Relaxed point defects in LuNiSi2 (Cmcm)

Each is one defect in a periodic cell, named by the atoms that it adds and removes. Nearby atoms may have rearranged, and its site needn't be the most stable one. Unless it was free, the lattice is the bulk crystal's, which may come from another functional.

One interstitial H atom (HLu8Ni8Si16), relaxed in r2SCAN with the lattice free:
33
Lattice="7.7261 -0.0054 -3.8825 7.7261 -0.0054 -11.6474 5.7888 8.2239 0" pbc="T T T"
Lu 15.46 1.711 -14.572
Si 17.39 4.104 -14.565
Si 19.319 7.566 -14.564
Si 13.52 0.664 -12.623
Ni 13.537 2.88 -12.623
Si 15.458 4.127 -12.623
Lu 17.393 6.496 -12.623
Lu 11.594 1.743 -10.681
Si 13.529 4.108 -10.684
Ni 15.459 5.346 -10.677
Ni 11.598 5.351 -10.681
Si 15.479 7.566 -10.67
Si 9.666 0.672 -8.741
Ni 9.66 2.89 -8.741
Si 11.598 4.126 -8.741
Lu 13.53 6.502 -8.741
Lu 7.734 1.717 -6.792
Si 9.664 4.109 -6.799
Ni 11.598 5.351 -6.8
Si 11.593 7.571 -6.8
H 7.884 0.566 -4.858
Si 5.736 0.671 -4.858
Ni 5.804 2.883 -4.858
Ni 9.681 2.884 -4.858
Si 7.741 4.118 -4.858
Lu 9.664 6.506 -4.858
Lu 3.868 1.748 -2.918
Si 5.803 4.114 -2.915
Ni 7.733 5.351 -2.922
Si 7.752 7.571 -2.929
Si 1.987 0.674 -0.976
Si 3.883 4.138 -0.976
Lu 5.806 6.533 -0.976
